Relaxed crystal structures

TaNCl2 (Imm2), relaxed in r2SCAN+rVV10:
{"group": "Imm2", "cell": {"a": 3.588, "b": 11.542, "c": 3.991}, "sites": [["Ta", "2a", 0, 0, 0.044], ["N", "2a", 0, 0, 0.486], ["Cl", "4d", 0, 0.3526, 0.4739]]}

TaSCl2 (C2/m), relaxed in r2SCAN+rVV10:
{"group": "C2/m", "cell": {"a": 11.939, "b": 4.699, "c": 6.743, "beta": 106.94}, "sites": [["Ta", "4i", 0, 0, 0.2813], ["S", "4i", 0.4999, 0, 0.2547], ["Cl", "4i", 0.1462, 0, 0.075], ["Cl", "4i", 0.1689, 0, 0.5876]]}

TaO2I (Cmcm), relaxed in optB86b-vdW:
{"group": "Cmcm", "cell": {"a": 3.859, "b": 20.989, "c": 3.794}, "sites": [["Ta", "4c", 0, 0.0666, 0.25], ["O", "4c", 0, 0.9683, 0.25], ["O", "4c", 0.5, 0.0739, 0.25], ["I", "4c", 0, 0.175, 0.75]]}
